Relaxed surfaces of Pt2InGa (P21/m)

Miller indices refer to the conventional cell with roughly a = 4.0 Å, b = 5.6 Å, c = 6.7 Å, beta = 94.2°. A slab's termination, or an adsorbate's site, needn't be the most stable one. Unless it was free, the lattice is the bulk crystal's, which may come from another functional.

A (001) slab (4 Ga, 4 In and 8 Pt atoms), relaxed in RPBE:
16
Lattice="4.0131 0 0 0 5.6232 0 0 0 27.0212" pbc="T T F"
In 0.262 4.217 7.406
Pt 2.268 0.034 8.552
Pt 2.268 2.778 8.552
Ga 0.262 1.406 9.394
Ga 2.265 4.217 10.68
Pt 0.258 2.822 11.595
Pt 0.258 5.613 11.595
In 2.264 1.406 12.97
In 0.259 4.217 14.051
Pt 2.265 0.01 15.426
Pt 2.265 2.802 15.426
Ga 0.258 1.406 16.341
Ga 2.261 4.217 17.627
Pt 0.255 2.845 18.47
Pt 0.255 5.589 18.47
In 2.261 1.406 19.615

A (001) slab with H added as an adsorbate (8 Ga, 1 H, 8 In and 16 Pt atoms), relaxed in RPBE with the first 16 atoms held:
33
Lattice="4.0131 5.6232 0 -4.0131 5.6232 0 0 0 27.0212" pbc="T T F"
In 0.262 4.217 6.156
In 0.262 9.841 6.156
Pt -1.745 2.778 7.302
Pt -1.745 5.657 7.302
Pt 2.268 5.657 7.302
Pt -1.745 8.401 7.302
Ga 0.262 1.406 8.144
Ga 0.262 7.029 8.144
Ga -1.748 4.217 9.43
Ga 2.265 4.217 9.43
Pt 0.258 2.822 10.345
Pt -3.755 5.613 10.345
Pt 0.258 5.613 10.345
Pt 0.258 8.445 10.345
In -1.749 7.029 11.72
In 2.264 7.029 11.72
In 0.259 4.217 12.788
In 0.258 9.841 12.796
Pt -1.743 2.801 14.184
Pt -1.743 5.634 14.184
Pt 2.26 5.634 14.186
Pt -1.753 8.424 14.186
Ga 0.259 1.419 15.13
Ga 0.259 7.016 15.13
Ga -1.767 4.217 16.354
Ga 2.276 4.217 16.356
Pt -3.758 5.606 17.241
Pt 0.255 8.452 17.241
Pt 0.253 2.835 17.37
Pt 0.253 5.6 17.37
H 0.256 4.217 18.465
In -1.752 7.03 18.501
In 2.261 7.028 18.501

A (001) slab with H added as an adsorbate (8 Ga, 1 H, 8 In and 16 Pt atoms), relaxed in RPBE with the first 16 atoms held:
33
Lattice="4.0131 5.6232 0 -4.0131 5.6232 0 0 0 27.0212" pbc="T T F"
In 0.262 4.217 6.156
In 0.262 9.841 6.156
Pt -1.745 2.778 7.302
Pt -1.745 5.657 7.302
Pt 2.268 5.657 7.302
Pt -1.745 8.401 7.302
Ga 0.262 1.406 8.144
Ga 0.262 7.029 8.144
Ga -1.748 4.217 9.43
Ga 2.265 4.217 9.43
Pt 0.258 2.822 10.345
Pt -3.755 5.613 10.345
Pt 0.258 5.613 10.345
Pt 0.258 8.445 10.345
In -1.749 7.029 11.72
In 2.264 7.029 11.72
In 0.266 4.219 12.794
In 0.266 9.84 12.794
Pt -1.739 2.82 14.181
Pt -1.741 5.637 14.167
Pt 2.274 5.615 14.181
Pt -1.741 8.421 14.167
Ga 0.252 1.406 15.037
Ga 0.281 7.029 15.036
Ga 2.273 4.092 16.4
Ga -1.74 4.342 16.4
Pt 0.134 2.82 17.169
Pt -3.88 5.615 17.169
Pt 0.401 5.615 17.168
Pt 0.401 8.443 17.168
In -1.739 7.029 18.139
In 2.273 7.029 18.698
H 2.273 7.029 20.451

A (001) slab with S added as an adsorbate (8 Ga, 8 In, 16 Pt and 1 S atoms), relaxed in RPBE with the first 16 atoms held:
33
Lattice="4.0131 5.6232 0 -4.0131 5.6232 0 0 0 27.0212" pbc="T T F"
In 0.262 4.217 6.156
In 0.262 9.841 6.156
Pt -1.745 2.778 7.302
Pt -1.745 5.657 7.302
Pt 2.268 5.657 7.302
Pt -1.745 8.401 7.302
Ga 0.262 1.406 8.144
Ga 0.262 7.029 8.144
Ga -1.748 4.217 9.43
Ga 2.265 4.217 9.43
Pt 0.258 2.822 10.345
Pt -3.755 5.613 10.345
Pt 0.258 5.613 10.345
Pt 0.258 8.445 10.345
In -1.749 7.029 11.72
In 2.264 7.029 11.72
In 0.258 4.227 12.794
In 0.258 9.86 12.789
Pt -1.753 2.815 14.16
Pt -1.772 5.632 14.18
Pt 2.288 5.632 14.181
Pt -1.744 8.438 14.16
Ga 0.258 7.006 14.992
Ga 0.258 1.446 15.139
Ga -1.729 4.235 16.39
Ga 2.24 4.233 16.39
Pt 0.256 8.502 17.045
Pt 0.257 5.634 17.119
Pt 0.256 2.841 17.307
Pt -3.758 5.641 17.271
In -1.688 7.127 18.502
In 2.2 7.128 18.503
S 0.256 5.928 19.732

A (001) slab with S added as an adsorbate (8 Ga, 8 In, 16 Pt and 1 S atoms), relaxed in RPBE with the first 16 atoms held:
33
Lattice="4.0131 5.6232 0 -4.0131 5.6232 0 0 0 27.0212" pbc="T T F"
In 0.262 4.217 6.156
In 0.262 9.841 6.156
Pt -1.745 2.778 7.302
Pt -1.745 5.657 7.302
Pt 2.268 5.657 7.302
Pt -1.745 8.401 7.302
Ga 0.262 1.406 8.144
Ga 0.262 7.029 8.144
Ga -1.748 4.217 9.43
Ga 2.265 4.217 9.43
Pt 0.258 2.822 10.345
Pt -3.755 5.613 10.345
Pt 0.258 5.613 10.345
Pt 0.258 8.445 10.345
In -1.749 7.029 11.72
In 2.264 7.029 11.72
In 0.239 4.201 12.79
In 0.239 9.857 12.79
Pt -1.811 2.817 14.168
Pt -1.722 5.617 14.172
Pt 2.202 5.618 14.168
Pt -1.722 8.441 14.172
Ga 0.238 1.406 14.785
Ga 0.242 7.029 15.178
Ga -1.744 4.207 16.452
Ga 2.269 4.228 16.452
Pt 0.269 2.806 16.878
Pt -3.744 5.629 16.878
Pt 0.254 5.634 17.33
Pt 0.254 8.424 17.33
In -1.943 7.029 18.545
In 2.466 7.029 18.527
S 0.257 1.406 20.298

A (001) slab with S added as an adsorbate (8 Ga, 8 In, 16 Pt and 1 S atoms), relaxed in RPBE with the first 16 atoms held:
33
Lattice="4.0131 5.6232 0 -4.0131 5.6232 0 0 0 27.0212" pbc="T T F"
In 0.262 4.217 6.156
In 0.262 9.841 6.156
Pt -1.745 2.778 7.302
Pt -1.745 5.657 7.302
Pt 2.268 5.657 7.302
Pt -1.745 8.401 7.302
Ga 0.262 1.406 8.144
Ga 0.262 7.029 8.144
Ga -1.748 4.217 9.43
Ga 2.265 4.217 9.43
Pt 0.258 2.822 10.345
Pt -3.755 5.613 10.345
Pt 0.258 5.613 10.345
Pt 0.258 8.445 10.345
In -1.749 7.029 11.72
In 2.264 7.029 11.72
In 0.258 4.122 12.774
In 0.257 9.716 12.837
Pt -1.687 5.575 14.105
Pt 2.203 5.575 14.106
Pt -1.73 2.761 14.252
Pt -1.766 8.384 14.256
Ga 0.257 1.2 14.917
Ga 0.26 6.919 15.239
Ga -1.757 4.348 16.366
Ga 2.335 4.356 16.366
Pt 0.293 2.882 16.772
Pt -3.723 5.662 17.235
Pt 0.285 8.49 17.251
Pt 0.283 5.609 17.563
In -1.822 7.232 18.509
In 2.396 7.23 18.497
S 0.284 3.567 19.171

A (101) slab (6 Ga, 6 In and 12 Pt atoms), relaxed in RPBE:
24
Lattice="5.6232 0 0 0 8.1988 0 0 0 23.2981" pbc="T T F"
In 1.406 0.739 7.338
Ga 1.406 4.739 7.615
Pt 2.844 6.718 8.161
Pt 5.591 6.718 8.161
Pt 2.842 2.844 8.414
Pt 5.593 2.844 8.414
Ga 4.217 4.861 9.297
In 4.217 0.615 9.38
Ga 1.406 2.587 10.542
In 1.406 6.858 10.558
Pt 2.812 4.579 11.496
Pt 5.623 4.579 11.496
Pt 0.001 0.782 11.802
Pt 2.811 0.782 11.802
In 4.217 6.701 12.741
Ga 4.217 2.774 12.756
In 1.406 4.746 13.918
Ga 1.406 0.5 14.001
Pt 0.03 2.517 14.884
Pt 2.781 2.517 14.884
Pt 0.032 6.841 15.137
Pt 2.78 6.841 15.137
Ga 4.217 0.622 15.683
In 4.217 4.622 15.96

A (101) slab with H added as an adsorbate (12 Ga, 1 H, 12 In and 24 Pt atoms), relaxed in RPBE with the first 24 atoms held:
49
Lattice="5.6232 8.1988 0 -5.6232 8.1988 0 0 0 23.2981" pbc="T T F"
In -4.217 8.938 6.088
In 1.406 8.938 6.088
Ga 1.406 4.739 6.365
Ga 1.406 12.937 6.365
Pt -2.78 6.718 6.911
Pt -0.032 6.718 6.911
Pt 2.844 6.718 6.911
Pt -0.032 14.917 6.911
Pt -0.03 2.844 7.164
Pt -2.781 11.043 7.164
Pt -0.03 11.043 7.164
Pt 2.842 11.043 7.164
Ga -1.406 4.861 8.047
Ga -1.406 13.059 8.047
In -1.406 8.814 8.13
In 4.217 8.814 8.13
Ga 1.406 2.587 9.292
In -4.217 6.858 9.308
In 1.406 6.858 9.308
Ga 1.406 10.786 9.292
Pt -2.811 4.579 10.246
Pt -0.001 4.579 10.246
Pt 2.812 4.579 10.246
Pt -0.001 12.778 10.246
Pt 0.002 0.787 10.55
Pt -2.814 8.986 10.55
Pt -0.002 8.977 10.566
Pt 2.813 8.977 10.566
Ga -1.405 2.775 11.518
In -1.393 6.703 11.492
In 4.205 6.703 11.492
Ga -1.406 10.973 11.518
In 1.406 4.788 12.669
In 1.406 12.969 12.67
Ga -4.217 8.741 12.751
Ga 1.406 8.725 12.759
Pt 0.031 2.563 13.654
Pt 0.029 10.737 13.656
Pt 2.783 10.737 13.656
Pt -2.843 10.762 13.654
Pt -2.825 6.879 13.858
Pt 0.013 15.078 13.858
Pt -0.002 6.878 14.008
Pt 2.813 6.878 14.008
Ga -1.436 8.88 14.523
Ga 4.247 8.88 14.523
In -1.438 4.638 14.782
In -1.374 12.837 14.782
H 1.406 6.83 15.054

A (101) slab with H added as an adsorbate (12 Ga, 1 H, 12 In and 24 Pt atoms), relaxed in RPBE with the first 24 atoms held:
49
Lattice="5.6232 8.1988 0 -5.6232 8.1988 0 0 0 23.2981" pbc="T T F"
In -4.217 8.938 6.088
In 1.406 8.938 6.088
Ga 1.406 4.739 6.365
Ga 1.406 12.937 6.365
Pt -2.78 6.718 6.911
Pt -0.032 6.718 6.911
Pt 2.844 6.718 6.911
Pt -0.032 14.917 6.911
Pt -0.03 2.844 7.164
Pt -2.781 11.043 7.164
Pt -0.03 11.043 7.164
Pt 2.842 11.043 7.164
Ga -1.406 4.861 8.047
Ga -1.406 13.059 8.047
In -1.406 8.814 8.13
In 4.217 8.814 8.13
Ga 1.406 2.587 9.292
In -4.217 6.858 9.308
In 1.406 6.858 9.308
Ga 1.406 10.786 9.292
Pt -2.811 4.579 10.246
Pt -0.001 4.579 10.246
Pt 2.812 4.579 10.246
Pt -0.001 12.778 10.246
Pt -0.004 0.787 10.539
Pt -2.82 8.982 10.539
Pt 0.008 8.982 10.539
Pt 2.816 8.985 10.539
Ga -1.406 2.777 11.528
In -1.406 6.72 11.464
In 4.217 6.703 11.491
Ga -1.406 10.959 11.487
In 1.409 4.747 12.687
Ga -4.268 8.715 12.731
Ga 1.457 8.715 12.731
In 1.402 12.946 12.687
Pt -2.821 10.639 13.61
Pt 0.01 10.639 13.61
Pt 0.034 2.548 13.663
Pt 2.778 10.747 13.663
Pt -2.818 6.95 13.843
Pt 0.007 6.95 13.843
Pt 2.776 6.835 13.887
Pt 0.036 15.034 13.887
Ga 4.217 8.828 14.423
In -1.406 4.698 14.717
In -1.406 12.783 14.706
Ga -1.406 8.87 14.878
H -1.406 8.958 16.466

A (101) slab with S added as an adsorbate (12 Ga, 12 In, 24 Pt and 1 S atoms), relaxed in RPBE with the first 24 atoms held:
49
Lattice="5.6232 8.1988 0 -5.6232 8.1988 0 0 0 23.2981" pbc="T T F"
In -4.217 8.938 6.088
In 1.406 8.938 6.088
Ga 1.406 4.739 6.365
Ga 1.406 12.937 6.365
Pt -2.78 6.718 6.911
Pt -0.032 6.718 6.911
Pt 2.844 6.718 6.911
Pt -0.032 14.917 6.911
Pt -0.03 2.844 7.164
Pt -2.781 11.043 7.164
Pt -0.03 11.043 7.164
Pt 2.842 11.043 7.164
Ga -1.406 4.861 8.047
Ga -1.406 13.059 8.047
In -1.406 8.814 8.13
In 4.217 8.814 8.13
Ga 1.406 2.587 9.292
In -4.217 6.858 9.308
In 1.406 6.858 9.308
Ga 1.406 10.786 9.292
Pt -2.811 4.579 10.246
Pt -0.001 4.579 10.246
Pt 2.812 4.579 10.246
Pt -0.001 12.778 10.246
Pt 0.004 0.764 10.552
Pt -2.816 8.963 10.552
Pt 0.004 8.964 10.571
Pt 2.808 8.964 10.571
Ga -1.402 2.765 11.491
In -1.355 6.691 11.544
In 4.166 6.691 11.544
Ga -1.41 10.964 11.491
In 1.406 4.754 12.668
Ga -4.217 8.697 12.748
In 1.406 12.93 12.659
Ga 1.406 8.664 12.775
Pt 0.032 2.528 13.617
Pt -2.843 10.726 13.617
Pt 0.032 10.695 13.616
Pt 2.78 10.695 13.616
Pt -2.848 6.828 13.884
Pt 0.036 15.026 13.884
Pt -0.011 6.81 14.118
Pt 2.822 6.81 14.118
Ga -1.439 8.84 14.425
Ga 4.25 8.84 14.425
In -1.468 4.559 14.78
In -1.344 12.758 14.78
S 1.406 6.65 15.956

A (101) slab with S added as an adsorbate (12 Ga, 12 In, 24 Pt and 1 S atoms), relaxed in RPBE with the first 24 atoms held:
49
Lattice="5.6232 8.1988 0 -5.6232 8.1988 0 0 0 23.2981" pbc="T T F"
In -4.217 8.938 6.088
In 1.406 8.938 6.088
Ga 1.406 4.739 6.365
Ga 1.406 12.937 6.365
Pt -2.78 6.718 6.911
Pt -0.032 6.718 6.911
Pt 2.844 6.718 6.911
Pt -0.032 14.917 6.911
Pt -0.03 2.844 7.164
Pt -2.781 11.043 7.164
Pt -0.03 11.043 7.164
Pt 2.842 11.043 7.164
Ga -1.406 4.861 8.047
Ga -1.406 13.059 8.047
In -1.406 8.814 8.13
In 4.217 8.814 8.13
Ga 1.406 2.587 9.292
In -4.217 6.858 9.308
In 1.406 6.858 9.308
Ga 1.406 10.786 9.292
Pt -2.811 4.579 10.246
Pt -0.001 4.579 10.246
Pt 2.812 4.579 10.246
Pt -0.001 12.778 10.246
Pt 0.014 0.764 10.59
Pt -2.804 8.96 10.553
Pt -0.005 8.96 10.561
Pt 2.788 8.96 10.564
Ga -1.392 2.768 11.394
In -1.415 6.675 11.528
In 4.2 6.706 11.519
Ga -1.408 10.961 11.489
In 1.405 4.695 12.685
Ga -4.156 8.551 12.747
In 1.364 12.915 12.688
Ga 1.311 8.547 12.76
Pt 2.742 10.587 13.404
Pt 0.013 2.36 13.466
Pt -2.837 10.645 13.595
Pt 0.013 10.65 13.627
Pt -0.028 15.049 13.93
Pt -2.856 6.708 13.957
Pt -0.016 6.683 13.958
Pt 2.768 6.846 13.957
Ga -1.417 8.734 14.429
Ga 4.131 8.844 14.714
In -1.426 12.768 14.727
In -1.507 4.408 14.815
S -0.423 2.303 16.006

A (101) slab with S added as an adsorbate (12 Ga, 12 In, 24 Pt and 1 S atoms), relaxed in RPBE with the first 24 atoms held:
49
Lattice="5.6232 8.1988 0 -5.6232 8.1988 0 0 0 23.2981" pbc="T T F"
In -4.217 8.938 6.088
In 1.406 8.938 6.088
Ga 1.406 4.739 6.365
Ga 1.406 12.937 6.365
Pt -2.78 6.718 6.911
Pt -0.032 6.718 6.911
Pt 2.844 6.718 6.911
Pt -0.032 14.917 6.911
Pt -0.03 2.844 7.164
Pt -2.781 11.043 7.164
Pt -0.03 11.043 7.164
Pt 2.842 11.043 7.164
Ga -1.406 4.861 8.047
Ga -1.406 13.059 8.047
In -1.406 8.814 8.13
In 4.217 8.814 8.13
Ga 1.406 2.587 9.292
In -4.217 6.858 9.308
In 1.406 6.858 9.308
Ga 1.406 10.786 9.292
Pt -2.811 4.579 10.246
Pt -0.001 4.579 10.246
Pt 2.812 4.579 10.246
Pt -0.001 12.778 10.246
Pt 0.003 0.754 10.548
Pt 2.809 8.953 10.548
Pt -2.818 8.964 10.562
Pt 0.006 8.964 10.562
Ga -1.406 2.757 11.418
Ga -1.406 10.967 11.445
In -1.406 6.692 11.492
In 4.217 6.707 11.643
In 1.459 4.835 12.667
In 1.353 13.034 12.667
Ga -4.27 8.648 12.753
Ga 1.458 8.648 12.753
Pt 0.049 2.565 13.533
Pt -2.859 10.699 13.542
Pt 0.047 10.699 13.542
Pt 2.762 10.764 13.533
Pt -2.824 6.856 13.903
Pt 0.013 6.856 13.903
Pt 2.749 6.838 14.116
Pt 0.063 15.037 14.116
Ga -1.406 8.856 14.412
Ga 4.217 9.066 14.567
In -1.406 4.616 14.719
In -1.406 12.661 14.816
S 4.217 7.371 16.053
